Relaxed structures from a DFT study of Si2H6 adsorbed on β-Si3N4(0001) with 6.0 F and 6.0 NH per nm²

They can include metastable forms and reference structures, such as a clean host or a free molecule. Learned potentials proposed many of the starting structures, and made any amorphous part.

A slab (F9H33N60Si47), relaxed in r2SCAN+rVV10 with the first 60 atoms held:
149
Lattice="13.1581 0 0 -6.5791 11.3953 0 0 0 29" pbc="T T F"
H 10.907 0.976 5
H 6.859 1.361 5
H 1.971 1.461 5
H 4.328 4.775 5
H 0.28 5.159 5
H 8.55 5.26 5
H -2.251 8.573 5
H 6.859 8.957 5
H 1.971 9.058 5
H 4.546 1.866 5.36
H -0.657 2.727 5.36
H 9.268 3.005 5.359
H -2.033 5.664 5.36
H 5.922 6.525 5.36
H 2.689 6.803 5.359
H 4.546 9.463 5.36
H -0.657 10.323 5.36
H -3.89 10.602 5.359
N 8.772 0 6.197
Si 10.487 0.212 6.197
Si 7.731 1.379 6.197
Si 1.52 2.207 6.197
N -0.203 2.392 6.197
N 4.609 2.426 6.197
N 8.752 2.779 6.197
N 2.193 3.798 6.197
Si 3.908 4.011 6.197
Si 1.152 5.177 6.197
Si 8.099 6.006 6.197
N -1.97 6.225 6.197
N 6.376 6.191 6.197
N 2.173 6.577 6.197
N -4.386 7.597 6.197
Si -2.672 7.809 6.197
Si 7.731 8.975 6.197
Si 1.52 9.804 6.197
N -0.203 9.989 6.197
N 4.609 10.023 6.197
N -4.406 10.375 6.197
N 4.386 0 7.649
N 10.985 1.02 7.649
N 1.97 1.372 7.649
N 6.782 1.406 7.649
Si 5.059 1.591 7.649
Si -1.152 2.42 7.649
Si 9.251 3.586 7.649
N -2.193 3.799 7.649
N 4.406 4.818 7.649
N 0.203 5.205 7.649
N 8.549 5.171 7.649
Si -1.52 5.389 7.649
Si 5.427 6.218 7.649
Si 2.672 7.384 7.649
N 4.386 7.597 7.649
N -2.173 8.617 7.649
N 1.97 8.969 7.649
N 6.782 9.003 7.649
Si 5.059 9.188 7.649
Si -1.152 10.017 7.649
Si -3.908 11.183 7.649
N 8.772 0.001 9.104
Si 10.489 0.203 9.093
Si 7.739 1.386 9.093
Si 1.509 2.211 9.092
N -0.219 2.386 9.103
N 4.621 2.416 9.105
N 8.755 2.795 9.104
N 2.192 3.798 9.105
Si 3.909 4 9.093
Si 1.159 5.184 9.093
Si 8.089 6.009 9.093
N -1.957 6.215 9.104
N 6.361 6.184 9.104
N 2.176 6.592 9.104
N -4.386 7.597 9.104
Si -2.669 7.799 9.093
Si 7.739 8.982 9.092
Si 1.51 9.808 9.092
N -0.219 9.984 9.104
N 4.621 10.013 9.104
N -4.403 10.391 9.104
N 10.952 1.027 10.538
N 1.992 1.398 10.537
N 6.793 1.374 10.537
N 4.37 4.826 10.536
N 0.214 5.173 10.538
N 8.572 5.196 10.538
N -2.208 8.624 10.537
N 1.995 8.996 10.536
N 6.793 8.968 10.536
Si 5.077 1.589 10.571
Si -1.162 2.406 10.569
Si 9.244 3.602 10.571
Si -1.503 5.388 10.571
Si 5.416 6.204 10.569
Si 2.666 7.402 10.568
Si 5.077 9.185 10.569
Si -1.163 10.003 10.571
Si -3.915 11.199 10.571
N 4.386 0 10.674
N -2.192 3.798 10.669
N 4.386 7.597 10.668
N -0.141 2.357 11.944
N 4.611 2.5 11.946
N 8.691 2.743 11.946
N 6.435 6.154 11.944
N -1.971 6.296 11.946
N 2.114 6.545 11.944
N -0.141 9.95 11.945
N 4.611 10.092 11.943
N -4.472 10.34 11.945
Si 10.466 0.226 11.981
Si 7.728 1.352 11.982
Si 1.546 2.219 11.981
Si 3.885 4.029 11.982
Si 1.151 5.154 11.981
Si 8.121 6.017 11.982
Si -2.695 7.826 11.982
Si 7.726 8.947 11.981
Si 1.546 9.815 11.981
N 8.773 0 12.133
N 2.192 3.8 12.136
N 8.771 7.596 12.134
H 4.635 1.977 12.812
H -0.608 2.655 12.793
H 9.154 3.015 12.806
H -1.978 5.758 12.805
H 5.968 6.388 12.811
H 2.551 6.832 12.811
H 4.642 9.571 12.811
H -0.607 10.187 12.812
H -4.031 10.624 12.812
F 10.928 1.051 13.264
F 6.769 1.327 13.255
F 2.05 1.397 13.251
F 4.345 4.871 13.256
F 0.2 5.146 13.262
F 8.607 5.201 13.263
F -2.236 8.67 13.254
F 6.767 8.926 13.255
F 2.045 8.995 13.255
H -2.163 3.76 13.712
Si -2.121 3.777 15.199
H 0.992 3.221 15.381
H -0.311 1.194 15.582
H -2.089 5.202 15.619
H 9.78 3.15 15.68
Si -0.235 2.625 15.967
H -0.164 2.731 17.446

A slab (F9H33N60Si47), relaxed in r2SCAN+rVV10 with the first 60 atoms held:
149
Lattice="13.1581 0 0 -6.5791 11.3953 0 0 0 29" pbc="T T F"
H 10.907 0.976 5
H 6.859 1.361 5
H 1.971 1.461 5
H 4.328 4.775 5
H 0.28 5.159 5
H 8.55 5.26 5
H -2.251 8.573 5
H 6.859 8.957 5
H 1.971 9.058 5
H 4.546 1.866 5.36
H -0.657 2.727 5.36
H 9.268 3.005 5.359
H -2.033 5.664 5.36
H 5.922 6.525 5.36
H 2.689 6.803 5.359
H 4.546 9.463 5.36
H -0.657 10.323 5.36
H -3.89 10.602 5.359
N 8.772 0 6.197
Si 10.487 0.212 6.197
Si 7.731 1.379 6.197
Si 1.52 2.207 6.197
N -0.203 2.392 6.197
N 4.609 2.426 6.197
N 8.752 2.779 6.197
N 2.193 3.798 6.197
Si 3.908 4.011 6.197
Si 1.152 5.177 6.197
Si 8.099 6.006 6.197
N -1.97 6.225 6.197
N 6.376 6.191 6.197
N 2.173 6.577 6.197
N -4.386 7.597 6.197
Si -2.672 7.809 6.197
Si 7.731 8.975 6.197
Si 1.52 9.804 6.197
N -0.203 9.989 6.197
N 4.609 10.023 6.197
N -4.406 10.375 6.197
N 4.386 0 7.649
N 10.985 1.02 7.649
N 1.97 1.372 7.649
N 6.782 1.406 7.649
Si 5.059 1.591 7.649
Si -1.152 2.42 7.649
Si 9.251 3.586 7.649
N -2.193 3.799 7.649
N 4.406 4.818 7.649
N 0.203 5.205 7.649
N 8.549 5.171 7.649
Si -1.52 5.389 7.649
Si 5.427 6.218 7.649
Si 2.672 7.384 7.649
N 4.386 7.597 7.649
N -2.173 8.617 7.649
N 1.97 8.969 7.649
N 6.782 9.003 7.649
Si 5.059 9.188 7.649
Si -1.152 10.017 7.649
Si -3.908 11.183 7.649
N 8.771 0 9.104
Si 10.488 0.202 9.093
Si 7.738 1.385 9.093
Si 1.51 2.211 9.093
N -0.218 2.386 9.104
N 4.622 2.416 9.104
N 8.755 2.794 9.104
N 2.193 3.798 9.104
Si 3.91 4 9.093
Si 1.16 5.184 9.092
Si 8.089 6.01 9.092
N -1.958 6.215 9.104
N 6.36 6.185 9.105
N 2.176 6.593 9.105
N -4.386 7.598 9.104
Si -2.669 7.8 9.093
Si 7.738 8.982 9.093
Si 1.509 9.807 9.093
N -0.219 9.983 9.104
N 4.621 10.013 9.104
N -4.404 10.392 9.103
N 10.949 1.028 10.536
N 1.993 1.398 10.538
N 6.793 1.373 10.539
N 4.372 4.825 10.538
N 0.214 5.17 10.536
N 8.574 5.198 10.536
N -2.207 8.624 10.539
N 1.994 8.995 10.537
N 6.793 8.97 10.537
Si 5.076 1.589 10.572
Si -1.163 2.406 10.569
Si 9.245 3.603 10.569
Si -1.502 5.386 10.569
Si 5.417 6.204 10.572
Si 2.664 7.401 10.572
Si 5.076 9.186 10.572
Si -1.161 10.003 10.572
Si -3.915 11.199 10.569
N 4.385 -0.001 10.67
N -2.193 3.798 10.669
N 4.386 7.597 10.674
N -0.144 2.355 11.944
N 4.609 2.497 11.947
N 8.691 2.746 11.944
N 6.439 6.151 11.946
N -1.968 6.293 11.944
N 2.107 6.543 11.946
N -0.141 9.954 11.946
N 4.612 10.098 11.946
N -4.47 10.34 11.944
Si 10.464 0.231 11.982
Si 7.729 1.355 11.983
Si 1.542 2.22 11.981
Si 3.886 4.026 11.983
Si 1.147 5.149 11.982
Si 8.126 6.016 11.982
Si -2.692 7.822 11.982
Si 7.727 8.947 11.982
Si 1.545 9.816 11.982
N 8.772 0.002 12.135
N 2.192 3.799 12.134
N -4.385 7.597 12.135
H 4.613 1.96 12.807
H -0.611 2.588 12.811
H 9.125 3.036 12.812
H -1.939 5.771 12.811
H 5.972 6.384 12.814
H 2.545 6.829 12.813
H 4.638 9.574 12.812
H -0.604 10.233 12.804
H -3.992 10.606 12.797
F 10.926 1.072 13.256
F 6.78 1.343 13.264
F 2.028 1.407 13.264
F 4.344 4.87 13.256
F 0.189 5.127 13.256
F 8.624 5.197 13.256
F -2.226 8.648 13.264
F 6.766 8.923 13.255
F 2.047 8.997 13.255
H -2.231 11.354 13.708
Si -2.265 11.391 15.195
H -5.393 10.902 15.382
H 4.333 1.427 15.593
H -4.127 8.861 15.622
H -1.025 10.73 15.676
Si -4.178 10.3 15.983
H -4.251 10.432 17.46

A slab (F9H33N60Si47), relaxed in r2SCAN+rVV10 with the first 60 atoms held:
149
Lattice="13.1581 0 0 -6.5791 11.3953 0 0 0 29" pbc="T T F"
H 10.907 0.976 5
H 6.859 1.361 5
H 1.971 1.461 5
H 4.328 4.775 5
H 0.28 5.159 5
H 8.55 5.26 5
H -2.251 8.573 5
H 6.859 8.957 5
H 1.971 9.058 5
H 4.546 1.866 5.36
H -0.657 2.727 5.36
H 9.268 3.005 5.359
H -2.033 5.664 5.36
H 5.922 6.525 5.36
H 2.689 6.803 5.359
H 4.546 9.463 5.36
H -0.657 10.323 5.36
H -3.89 10.602 5.359
N 8.772 0 6.197
Si 10.487 0.212 6.197
Si 7.731 1.379 6.197
Si 1.52 2.207 6.197
N -0.203 2.392 6.197
N 4.609 2.426 6.197
N 8.752 2.779 6.197
N 2.193 3.798 6.197
Si 3.908 4.011 6.197
Si 1.152 5.177 6.197
Si 8.099 6.006 6.197
N -1.97 6.225 6.197
N 6.376 6.191 6.197
N 2.173 6.577 6.197
N -4.386 7.597 6.197
Si -2.672 7.809 6.197
Si 7.731 8.975 6.197
Si 1.52 9.804 6.197
N -0.203 9.989 6.197
N 4.609 10.023 6.197
N -4.406 10.375 6.197
N 4.386 0 7.649
N 10.985 1.02 7.649
N 1.97 1.372 7.649
N 6.782 1.406 7.649
Si 5.059 1.591 7.649
Si -1.152 2.42 7.649
Si 9.251 3.586 7.649
N -2.193 3.799 7.649
N 4.406 4.818 7.649
N 0.203 5.205 7.649
N 8.549 5.171 7.649
Si -1.52 5.389 7.649
Si 5.427 6.218 7.649
Si 2.672 7.384 7.649
N 4.386 7.597 7.649
N -2.173 8.617 7.649
N 1.97 8.969 7.649
N 6.782 9.003 7.649
Si 5.059 9.188 7.649
Si -1.152 10.017 7.649
Si -3.908 11.183 7.649
N 8.771 0 9.105
Si 10.488 0.202 9.093
Si 7.738 1.386 9.093
Si 1.51 2.21 9.093
N -0.218 2.386 9.104
N 4.622 2.416 9.104
N 8.755 2.794 9.104
N 2.193 3.798 9.104
Si 3.91 4 9.093
Si 1.16 5.184 9.092
Si 8.089 6.01 9.092
N -1.958 6.215 9.104
N 6.36 6.186 9.105
N 2.176 6.592 9.105
N -4.386 7.598 9.104
Si -2.669 7.8 9.093
Si 7.738 8.983 9.093
Si 1.509 9.807 9.093
N -0.219 9.983 9.104
N 4.621 10.013 9.105
N -4.403 10.392 9.104
N 10.949 1.028 10.536
N 1.993 1.398 10.538
N 6.793 1.375 10.538
N 4.372 4.825 10.538
N 0.214 5.17 10.536
N 8.574 5.198 10.536
N -2.206 8.623 10.539
N 1.991 8.995 10.538
N 6.793 8.97 10.538
Si 5.076 1.589 10.571
Si -1.163 2.406 10.569
Si 9.245 3.604 10.568
Si -1.502 5.386 10.569
Si 5.417 6.204 10.572
Si 2.664 7.4 10.572
Si 5.077 9.186 10.572
Si -1.162 10.003 10.57
Si -3.914 11.198 10.572
N 4.386 0 10.67
N -2.193 3.799 10.668
N 4.386 7.597 10.674
N -0.144 2.356 11.944
N 4.607 2.497 11.946
N 8.693 2.747 11.944
N 6.439 6.151 11.946
N -1.968 6.293 11.944
N 2.108 6.542 11.946
N -0.141 9.956 11.946
N 4.611 10.097 11.946
N -4.469 10.34 11.946
Si 10.464 0.231 11.982
Si 7.731 1.356 11.981
Si 1.542 2.219 11.982
Si 3.885 4.027 11.983
Si 1.147 5.149 11.982
Si 8.126 6.017 11.982
Si -2.692 7.822 11.983
Si 7.728 8.948 11.982
Si 1.545 9.816 11.982
N 8.771 0.002 12.136
N 2.192 3.798 12.135
N -4.385 7.597 12.134
H 4.598 1.957 12.804
H -0.611 2.588 12.812
H 9.129 3.035 12.811
H -1.934 5.772 12.811
H 5.972 6.388 12.813
H 2.547 6.827 12.813
H 4.639 9.575 12.812
H -0.606 10.26 12.794
H -4.008 10.613 12.807
F 10.925 1.072 13.256
F 6.781 1.349 13.263
F 2.025 1.403 13.264
F 4.344 4.871 13.255
F 0.188 5.128 13.256
F 8.624 5.197 13.255
F -2.226 8.646 13.266
F 6.768 8.924 13.255
F 2.05 8.993 13.252
H -2.188 11.338 13.725
Si 4.456 0.067 15.207
H 0.962 10.754 15.32
H 4.54 1.517 15.515
H -0.433 8.845 15.828
H -3.39 10.915 15.754
Si -0.263 10.306 16.028
H -0.111 10.584 17.479

A slab (F9H33N60Si47), relaxed in r2SCAN+rVV10 with the first 60 atoms held:
149
Lattice="13.1581 0 0 -6.5791 11.3953 0 0 0 29" pbc="T T F"
H 10.907 0.976 5
H 6.859 1.361 5
H 1.971 1.461 5
H 4.328 4.775 5
H 0.28 5.159 5
H 8.55 5.26 5
H -2.251 8.573 5
H 6.859 8.957 5
H 1.971 9.058 5
H 4.546 1.866 5.36
H -0.657 2.727 5.36
H 9.268 3.005 5.359
H -2.033 5.664 5.36
H 5.922 6.525 5.36
H 2.689 6.803 5.359
H 4.546 9.463 5.36
H -0.657 10.323 5.36
H -3.89 10.602 5.359
N 8.772 0 6.197
Si 10.487 0.212 6.197
Si 7.731 1.379 6.197
Si 1.52 2.207 6.197
N -0.203 2.392 6.197
N 4.609 2.426 6.197
N 8.752 2.779 6.197
N 2.193 3.798 6.197
Si 3.908 4.011 6.197
Si 1.152 5.177 6.197
Si 8.099 6.006 6.197
N -1.97 6.225 6.197
N 6.376 6.191 6.197
N 2.173 6.577 6.197
N -4.386 7.597 6.197
Si -2.672 7.809 6.197
Si 7.731 8.975 6.197
Si 1.52 9.804 6.197
N -0.203 9.989 6.197
N 4.609 10.023 6.197
N -4.406 10.375 6.197
N 4.386 0 7.649
N 10.985 1.02 7.649
N 1.97 1.372 7.649
N 6.782 1.406 7.649
Si 5.059 1.591 7.649
Si -1.152 2.42 7.649
Si 9.251 3.586 7.649
N -2.193 3.799 7.649
N 4.406 4.818 7.649
N 0.203 5.205 7.649
N 8.549 5.171 7.649
Si -1.52 5.389 7.649
Si 5.427 6.218 7.649
Si 2.672 7.384 7.649
N 4.386 7.597 7.649
N -2.173 8.617 7.649
N 1.97 8.969 7.649
N 6.782 9.003 7.649
Si 5.059 9.188 7.649
Si -1.152 10.017 7.649
Si -3.908 11.183 7.649
N 8.773 0 9.104
Si 10.489 0.202 9.093
Si 7.739 1.385 9.092
Si 1.51 2.211 9.092
N -0.219 2.387 9.104
N 4.622 2.416 9.104
N 8.756 2.794 9.104
N 2.193 3.799 9.104
Si 3.91 4.001 9.093
Si 1.159 5.184 9.092
Si 8.088 6.009 9.093
N -1.958 6.214 9.104
N 6.36 6.185 9.104
N 2.175 6.593 9.103
N -4.387 7.597 9.104
Si -2.67 7.799 9.092
Si 7.738 8.982 9.093
Si 1.51 9.808 9.092
N -0.218 9.983 9.104
N 4.622 10.013 9.104
N -4.404 10.391 9.104
N 10.951 1.027 10.537
N 1.996 1.399 10.536
N 6.794 1.371 10.536
N 4.372 4.825 10.539
N 0.214 5.171 10.536
N 8.573 5.197 10.537
N -2.209 8.625 10.536
N 1.993 8.995 10.538
N 6.793 8.97 10.538
Si 5.077 1.588 10.569
Si -1.162 2.406 10.571
Si 9.244 3.602 10.571
Si -1.503 5.388 10.571
Si 5.417 6.205 10.571
Si 2.664 7.4 10.57
Si 5.076 9.186 10.571
Si -1.163 10.003 10.569
Si -3.913 11.2 10.569
N 4.386 0 10.669
N -2.193 3.798 10.674
N 4.385 7.597 10.67
N -0.14 2.352 11.945
N 4.612 2.495 11.944
N 8.687 2.744 11.946
N 6.438 6.156 11.946
N -1.966 6.3 11.945
N 2.109 6.541 11.945
N -0.144 9.953 11.944
N 4.61 10.095 11.946
N -4.466 10.342 11.943
Si 10.465 0.228 11.982
Si 7.727 1.351 11.981
Si 1.547 2.217 11.982
Si 3.887 4.023 11.982
Si 1.148 5.148 11.981
Si 8.124 6.018 11.982
Si -2.694 7.828 11.981
Si 7.73 8.951 11.982
Si 1.542 9.816 11.981
N 8.772 0 12.134
N 2.194 3.798 12.135
N -4.386 7.598 12.134
H 4.641 1.973 12.811
H -0.606 2.591 12.812
H 9.127 3.028 12.812
H -1.937 5.777 12.812
H 5.975 6.435 12.804
H 2.586 6.806 12.798
H 4.611 9.557 12.806
H -0.61 10.19 12.81
H -4.03 10.63 12.811
F 10.923 1.073 13.255
F 6.768 1.327 13.255
F 2.046 1.398 13.255
F 4.35 4.851 13.264
F 0.183 5.119 13.251
F 8.625 5.199 13.255
F -2.232 8.669 13.255
F 6.782 8.942 13.264
F 2.027 9.001 13.263
H 4.385 7.556 13.713
Si 4.387 7.606 15.2
H 1.311 6.856 15.293
H 4.353 9.04 15.588
H 5.663 7.001 15.658
H 2.725 4.98 15.845
Si 2.534 6.44 16.025
H 2.352 6.733 17.469
